Relaxed surfaces of Nb5S2 (I4/mmm)

Miller indices refer to the conventional cell with roughly a = 3.3 Å, c = 21.9 Å. A slab's termination, or an adsorbate's site, needn't be the most stable one. Unless it was free, the lattice is the bulk crystal's, which may come from another functional.

A (001) slab (Nb5S2), relaxed in r2SCAN+D4:
7
Lattice="3.3174 0 0 0 3.3174 0 0 0 23.3934" pbc="T T F"
S 0 0 7.376
Nb 1.659 1.659 8.358
Nb 0 0 10.077
Nb 1.659 1.659 11.697
Nb 0 0 13.316
Nb 1.659 1.659 15.036
S 0 0 16.017
